Relaxed crystal structures

GaZr7Mo8O32 (C2), relaxed in r2SCAN+U:
{"group": "C2", "cell": {"a": 10.049, "b": 19.999, "c": 7.106, "beta": 134.98}, "sites": [["Ga", "2a", 0, 0, 0], ["Zr", "2a", 0, 0.5019, 0], ["Zr", "2b", 0, 0.2502, 0.5], ["Zr", "2b", 0, 0.7519, 0.5], ["Zr", "4c", 0.2471, 0.8765, 0.4915], ["Zr", "4c", 0.2496, 0.1255, 0.0051], ["Mo", "2a", 0, 0.2522, 0], ["Mo", "2a", 0, 0.7497, 0], ["Mo", "2b", 0, 0.0026, 0.5], ["Mo", "2b", 0, 0.4993, 0.5], ["Mo", "4c", 0.2478, 0.1253, 0.4971], ["Mo", "4c", 0.2489, 0.8766, 0.003], ["O", "4c", 0.0009, 0.1906, 0.7681], ["O", "4c", 0.0008, 0.4392, 0.7757], ["O", "4c", 0.0005, 0.9458, 0.7811], ["O", "4c", 0.002, 0.691, 0.7658], ["O", "4c", 0.005, 0.0705, 0.3078], ["O", "4c", 0.0063, 0.316, 0.7451], ["O", "4c", 0.0062, 0.5661, 0.286], ["O", "4c", 0.0058, 0.8178, 0.7455], ["O", "4c", 0.205, 0.9353, 0.7094], ["O", "4c", 0.2127, 0.4321, 0.7176], ["O", "4c", 0.2135, 0.0587, 0.2134], ["O", "4c", 0.2292, 0.5605, 0.228], ["O", "4c", 0.2341, 0.8104, 0.234], ["O", "4c", 0.2354, 0.3114, 0.2366], ["O", "4c", 0.2374, 0.6847, 0.7299], ["O", "4c", 0.2404, 0.1849, 0.7341]]}

MnZr7Mo8O32 (P1), relaxed in r2SCAN+U:
{"group": "P1", "cell": {"a": 7.247, "b": 11.422, "c": 6.954, "alpha": 107.17, "beta": 90.17, "gamma": 109.35}, "sites": [["Mn", "1a", 0.8192, 0.8612, 0.0625], ["Zr", "1a", 0.9376, 0.6242, 0.1854], ["Zr", "1a", 0.5564, 0.3766, 0.3133], ["Zr", "1a", 0.6904, 0.1185, 0.4368], ["Zr", "1a", 0.3252, 0.872, 0.5655], ["Zr", "1a", 0.4325, 0.6163, 0.6822], ["Zr", "1a", 0.0592, 0.376, 0.8156], ["Zr", "1a", 0.1798, 0.1123, 0.945], ["Mo", "1a", 0.9529, 0.6354, 0.6935], ["Mo", "1a", 0.828, 0.8791, 0.5684], ["Mo", "1a", 0.6808, 0.1296, 0.9485], ["Mo", "1a", 0.5546, 0.3564, 0.8033], ["Mo", "1a", 0.461, 0.6389, 0.1895], ["Mo", "1a", 0.3273, 0.875, 0.0676], ["Mo", "1a", 0.1794, 0.1296, 0.4469], ["Mo", "1a", 0.0613, 0.3609, 0.3027], ["O", "1a", 0.4069, -0.0332, 0.3624], ["O", "1a", 0.1689, 0.0179, 0.1637], ["O", "1a", 0.753, 0.7081, 0.7231], ["O", "1a", 0.5153, 0.7686, -0.0111], ["O", "1a", 0.8718, -0.0093, 0.3835], ["O", "1a", 0.1503, 0.0166, 0.626], ["O", "1a", 0.7452, 0.7427, 0.236], ["O", "1a", 1.0276, 0.7653, 0.0108], ["O", "1a", 0.1102, 0.4831, 0.5921], ["O", "1a", 0.829, 0.5345, 0.4212], ["O", "1a", 0.4989, 0.2319, 1.002], ["O", "1a", 0.2469, 0.2628, 0.2531], ["O", "1a", 0.5312, 0.4584, 0.6229], ["O", "1a", 0.8818, 0.5196, 0.854], ["O", "1a", 0.4768, 0.2195, 0.4878], ["O", "1a", 0.766, 0.2743, 0.2797], ["O", "1a", 0.8986, 0.9613, 0.8714], ["O", "1a", 0.6512, 0.0152, 0.6603], ["O", "1a", 0.2529, 0.7199, 0.2433], ["O", "1a", 1.0161, 0.7721, 0.4966], ["O", "1a", 0.3642, -0.0185, 0.8738], ["O", "1a", 0.639, 1.0201, 0.1256], ["O", "1a", 0.2325, 0.7276, 0.7355], ["O", "1a", 0.5282, 0.7658, 0.5187], ["O", "1a", 0.6177, 0.486, 0.0938], ["O", "1a", 0.3273, 0.5297, 0.915], ["O", "1a", 0.0028, 0.2359, 0.5024], ["O", "1a", 0.7482, 0.2656, 0.7543], ["O", "1a", 0.029, 0.4623, 0.1248], ["O", "1a", 0.3741, 0.5134, 0.3518], ["O", "1a", 0.9766, 0.22, -0.0148], ["O", "1a", 0.2627, 0.2699, 0.7785]]}

Zr7VMo8O32 (C2), relaxed in r2SCAN+U:
{"group": "C2", "cell": {"a": 10.004, "b": 20.077, "c": 7.076, "beta": 134.92}, "sites": [["Zr", "2a", 0, 0, 0], ["Zr", "2a", 0, 0.5, 0], ["Zr", "2b", 0, 0.25, 0.5], ["Zr", "4c", 0.2469, 0.8738, 0.4999], ["Zr", "4c", 0.248, 0.6256, 0.9972], ["V", "2b", 0, 0.7489, 0.5], ["Mo", "2a", 0, 0.2517, 0], ["Mo", "2a", 0, 0.7488, 0], ["Mo", "2b", 0, 0.0005, 0.5], ["Mo", "2b", 0, 0.4996, 0.5], ["Mo", "4c", 0.2472, 0.6261, 0.4982], ["Mo", "4c", 0.2491, 0.3745, 0.0011], ["O", "4c", 0.0003, 0.0575, 0.2622], ["O", "4c", 0.0012, 0.5582, 0.2634], ["O", "4c", 0.0031, 0.183, 0.2324], ["O", "4c", 0.0034, 0.6825, 0.2367], ["O", "4c", 0.0042, 0.3085, 0.2628], ["O", "4c", 0.0074, 0.8031, 0.2782], ["O", "4c", 0.0092, 0.4325, 0.7676], ["O", "4c", 0.0094, 0.9308, 0.7692], ["O", "4c", 0.229, 0.6963, 0.7231], ["O", "4c", 0.2298, 0.8171, 0.2211], ["O", "4c", 0.2327, 0.3173, 0.223], ["O", "4c", 0.2375, 0.942, 0.7331], ["O", "4c", 0.2379, 0.4427, 0.7321], ["O", "4c", 0.2405, 0.0691, 0.245], ["O", "4c", 0.2417, 0.1916, 0.7395], ["O", "4c", 0.2419, 0.5676, 0.2462]]}

GaZr7Mo8O32 (C2), relaxed in HSE06:
{"group": "C2", "cell": {"a": 9.99, "b": 19.879, "c": 7.064, "beta": 134.97}, "sites": [["Ga", "2a", 0, 0, 0], ["Zr", "2a", 0, 0.4982, 0], ["Zr", "2b", 0, 0.2482, 0.5], ["Zr", "2b", 0, 0.7499, 0.5], ["Zr", "4c", 0.2468, 0.1235, 0.4914], ["Zr", "4c", 0.2495, 0.8747, 0.0052], ["Mo", "2a", 0, 0.2504, 0], ["Mo", "2a", 0, 0.7477, 0], ["Mo", "2b", 0, 0.5008, 0.5], ["Mo", "2b", 0, 0.9973, 0.5], ["Mo", "4c", 0.248, 0.8747, 0.4973], ["Mo", "4c", 0.249, 0.1235, 0.0033], ["O", "4c", 0.0009, 0.0545, 0.7808], ["O", "4c", 0.0009, 0.561, 0.7755], ["O", "4c", 0.0008, 0.8095, 0.7688], ["O", "4c", 0.0019, 0.3092, 0.7666], ["O", "4c", 0.0062, 0.9297, 0.3094], ["O", "4c", 0.0066, 0.1823, 0.7463], ["O", "4c", 0.007, 0.4341, 0.2871], ["O", "4c", 0.007, 0.6841, 0.7459], ["O", "4c", 0.2047, 0.0646, 0.7097], ["O", "4c", 0.2119, 0.5679, 0.7177], ["O", "4c", 0.2144, 0.9411, 0.2147], ["O", "4c", 0.2297, 0.4395, 0.2281], ["O", "4c", 0.2333, 0.1897, 0.2329], ["O", "4c", 0.2345, 0.6886, 0.2357], ["O", "4c", 0.2373, 0.3154, 0.7289], ["O", "4c", 0.2406, 0.8151, 0.7335]]}

MnZr7Mo8O32 (P1), relaxed in HSE06:
{"group": "P1", "cell": {"a": 7.075, "b": 11.444, "c": 7.092, "alpha": 108.51, "beta": 89.78, "gamma": 108.21}, "sites": [["Mn", "1a", 0.8332, 0.8838, 0.0825], ["Zr", "1a", 0.9606, 0.6332, 0.1848], ["Zr", "1a", 0.5608, 0.3835, 0.2982], ["Zr", "1a", 0.6758, 0.1365, 0.4516], ["Zr", "1a", 0.3346, 0.8819, 0.5794], ["Zr", "1a", 0.4705, 0.634, 0.6878], ["Zr", "1a", 0.0625, 0.385, 0.7972], ["Zr", "1a", 0.1681, 0.1384, 0.9586], ["Mo", "1a", 0.9558, 0.6185, 0.6619], ["Mo", "1a", 0.8457, 0.875, 0.5831], ["Mo", "1a", 0.6681, 0.1165, 0.9629], ["Mo", "1a", 0.536, 0.3675, 0.7893], ["Mo", "1a", 0.4612, 0.6192, 0.1633], ["Mo", "1a", 0.3399, 0.869, 0.075], ["Mo", "1a", 0.1677, 0.1159, 0.4617], ["Mo", "1a", 0.0371, 0.3714, 0.2907], ["O", "1a", 0.3627, -0.0193, 0.3559], ["O", "1a", 0.111, 0.0584, 0.1758], ["O", "1a", 0.7923, 0.7322, 0.762], ["O", "1a", 0.5105, 0.7665, 0.0026], ["O", "1a", 0.868, -0.014, 0.4334], ["O", "1a", 0.1605, 0.0156, 0.6541], ["O", "1a", 0.7399, 0.7315, 0.2567], ["O", "1a", 1.0742, 0.8044, 0.0918], ["O", "1a", 0.1434, 0.4838, 0.577], ["O", "1a", 0.8781, 0.5159, 0.3757], ["O", "1a", 0.4959, 0.2306, 0.9905], ["O", "1a", 0.2605, 0.3086, 0.2204], ["O", "1a", 0.6255, 0.4834, 0.6242], ["O", "1a", 0.9664, 0.5558, 0.883], ["O", "1a", 0.4554, 0.235, 0.472], ["O", "1a", 0.7513, 0.2661, 0.2669], ["O", "1a", 0.8628, 0.9895, 0.8495], ["O", "1a", 0.5921, 0.0549, 0.6715], ["O", "1a", 0.2961, 0.7335, 0.2855], ["O", "1a", 1.0196, 0.7724, 0.4967], ["O", "1a", 0.3694, -0.0246, 0.9127], ["O", "1a", 0.6523, 1.0182, 0.1508], ["O", "1a", 0.2413, 0.7336, 0.7377], ["O", "1a", 0.5692, 0.8101, 0.5995], ["O", "1a", 0.6451, 0.4839, 0.0754], ["O", "1a", 0.3801, 0.5148, 0.8755], ["O", "1a", -0.0006, 0.2321, 0.4872], ["O", "1a", 0.7606, 0.3053, 0.7209], ["O", "1a", 0.1238, 0.4855, 0.1229], ["O", "1a", 0.467, 0.5555, 0.3855], ["O", "1a", 0.9536, 0.2377, -0.0255], ["O", "1a", 0.2492, 0.2645, 0.7653]]}

FeZr7Mo8O32 (C2), relaxed in r2SCAN+U:
{"group": "C2", "cell": {"a": 10.048, "b": 19.991, "c": 7.1, "beta": 134.93}, "sites": [["Fe", "2a", 0, 0, 0], ["Zr", "2a", 0, 0.4962, 0], ["Zr", "2b", 0, 0.248, 0.5], ["Zr", "2b", 0, 0.7462, 0.5], ["Zr", "4c", 0.2442, 0.8726, 0.9946], ["Zr", "4c", 0.2447, 0.1218, 0.4921], ["Mo", "2a", 0, 0.2483, 0], ["Mo", "2a", 0, 0.746, 0], ["Mo", "2b", 0, 0.4961, 0.5], ["Mo", "2b", 0, 0.998, 0.5], ["Mo", "4c", 0.2466, 0.1216, 0.9983], ["Mo", "4c", 0.2487, 0.8726, 0.4975], ["O", "4c", 0.0007, 0.4358, 0.2288], ["O", "4c", 0.001, 0.6848, 0.7655], ["O", "4c", 0.0019, 0.1859, 0.7675], ["O", "4c", 0.0025, 0.9367, 0.2205], ["O", "4c", 0.0031, 0.5611, 0.7128], ["O", "4c", 0.0041, 0.0629, 0.7243], ["O", "4c", 0.005, 0.3115, 0.2636], ["O", "4c", 0.0061, 0.8112, 0.2668], ["O", "4c", 0.2006, 0.43, 0.6964], ["O", "4c", 0.2221, 0.9332, 0.7176], ["O", "4c", 0.2261, 0.0558, 0.2232], ["O", "4c", 0.2268, 0.5599, 0.2246], ["O", "4c", 0.2333, 0.8088, 0.2339], ["O", "4c", 0.2365, 0.3087, 0.2366], ["O", "4c", 0.2394, 0.1834, 0.7441], ["O", "4c", 0.2413, 0.6824, 0.7456]]}

Zr7WMo8O32 (I-42m), relaxed in r2SCAN+U:
{"group": "I-42m", "cell": {"a": 7.085, "c": 20.035}, "sites": [["Zr", "2a", 0, 0, 0], ["Zr", "4d", 0, 0.5, 0.25], ["Zr", "8i", 0.2495, 0.2495, 0.3751], ["W", "2b", 0, 0, 0.5], ["Mo", "4c", 0, 0.5, 0], ["Mo", "4e", 0, 0, 0.2499], ["Mo", "8i", 0.249, 0.249, 0.6245], ["O", "16j", 0.0031, 0.2469, 0.1877], ["O", "16j", 0.003, 0.2472, 0.687], ["O", "16j", 0.0031, 0.2492, 0.5614], ["O", "16j", 0.0031, 0.254, 0.0626]]}

Zr7SnMo8O32 (I-4), relaxed in r2SCAN+U:
{"group": "I-4", "cell": {"a": 7.097, "c": 20.13}, "sites": [["Zr", "2a", 0, 0, 0], ["Zr", "2b", 0, 0, 0.5], ["Zr", "2c", 0, 0.5, 0.25], ["Zr", "8g", 0.2491, 0.2506, 0.1245], ["Sn", "2d", 0, 0.5, 0.75], ["Mo", "4e", 0, 0, 0.2494], ["Mo", "4f", 0, 0.5, 0.5001], ["Mo", "8g", 0.2489, 0.2506, 0.8743], ["O", "8g", 0.0002, 0.2544, 0.6923], ["O", "8g", 0.0008, 0.2519, 0.1916], ["O", "8g", 0.0015, 0.7394, 0.9415], ["O", "8g", 0.0016, 0.7395, 0.4419], ["O", "8g", 0.0059, 0.2405, 0.3167], ["O", "8g", 0.0061, 0.2401, 0.8167], ["O", "8g", 0.0064, 0.7566, 0.5673], ["O", "8g", 0.0069, 0.7562, 0.0667]]}

HfZr7Mo8O32 (I-42m), relaxed in r2SCAN+U:
{"group": "I-42m", "cell": {"a": 7.094, "c": 20.061}, "sites": [["Hf", "2a", 0, 0, 0], ["Zr", "2b", 0, 0, 0.5], ["Zr", "4d", 0, 0.5, 0.25], ["Zr", "8i", 0.2499, 0.2499, 0.125], ["Mo", "4c", 0, 0.5, 0], ["Mo", "4e", 0, 0, 0.25], ["Mo", "8i", 0.2498, 0.2498, 0.8751], ["O", "16j", 0.0031, 0.2469, 0.3125], ["O", "16j", 0.0031, 0.247, 0.8126], ["O", "16j", 0.0031, 0.252, 0.9378], ["O", "16j", 0.0031, 0.2533, 0.4375]]}

Zr7RuMo8O32 (I-42m), relaxed in r2SCAN+U:
{"group": "I-42m", "cell": {"a": 7.073, "c": 20}, "sites": [["Zr", "2a", 0, 0, 0], ["Zr", "4d", 0, 0.5, 0.25], ["Zr", "8i", 0.2485, 0.2485, 0.3754], ["Ru", "2b", 0, 0, 0.5], ["Mo", "4c", 0, 0.5, 0], ["Mo", "4e", 0, 0, 0.2497], ["Mo", "8i", 0.2481, 0.2481, 0.6241], ["O", "16j", 0.0031, 0.2468, 0.1877], ["O", "16j", 0.0032, 0.2468, 0.5606], ["O", "16j", 0.003, 0.2474, 0.6866], ["O", "16j", 0.0031, 0.2548, 0.0626]]}
